Relaxed crystal structures

InGa3P4 (P-43m), relaxed in HSE06:
{"group": "P-43m", "cell": {"a": 5.573}, "sites": [["In", "1a", 0, 0, 0], ["Ga", "3c", 0, 0.5, 0.5], ["P", "4e", 0.2598, 0.2598, 0.2598]]}

CdGa2Te4 (I-4), relaxed in HSE06:
{"group": "I-4", "cell": {"a": 6.237, "c": 11.851}, "sites": [["Cd", "2a", 0, 0, 0], ["Ga", "2b", 0, 0, 0.5], ["Ga", "2c", 0, 0.5, 0.25], ["Te", "8g", 0.2277, 0.2435, 0.6371]]}

Ga2SnTe (P-4m2), relaxed in HSE06:
{"group": "P-4m2", "cell": {"a": 4.463, "c": 6.069}, "sites": [["Ga", "2g", 0, 0.5, 0.2255], ["Sn", "1a", 0, 0, 0], ["Te", "1c", 0.5, 0.5, 0.5]]}

CuGa2AsTe2 (I-4m2), relaxed in HSE06:
{"group": "I-4m2", "cell": {"a": 4.165, "c": 17.961}, "sites": [["Cu", "2a", 0, 0, 0], ["Ga", "4e", 0, 0, 0.3263], ["As", "2c", 0, 0.5, 0.25], ["Te", "4f", 0, 0.5, 0.5836]]}

Ga2AlAsTe3 (Cm), relaxed in HSE06:
{"group": "Cm", "cell": {"a": 13.766, "b": 4.127, "c": 7.209, "beta": 98.8}, "sites": [["Ga", "2a", 0, 0, 0], ["Ga", "2a", 0.253, 0, 0.7582], ["Al", "2a", 0.4995, 0, 0.5332], ["As", "2a", 0.0689, 0, 0.7024], ["Te", "2a", 0.3132, 0, 0.4418], ["Te", "2a", 0.5755, 0, 0.2081], ["Te", "2a", 0.8079, 0, 0.9856]]}

Ga2AlAsTe3 (Cm), relaxed in HSE06:
{"group": "Cm", "cell": {"a": 8.352, "b": 8.267, "c": 5.848, "beta": 89.1}, "sites": [["Ga", "4b", 0.25, 0.2296, 0.49], ["Al", "2a", 0.4824, 0, 0.0273], ["As", "2a", 0.2234, 0, 0.2305], ["Te", "2a", 0.7617, 0, 0.2372], ["Te", "4b", -0.0054, 0.2323, 0.7741]]}
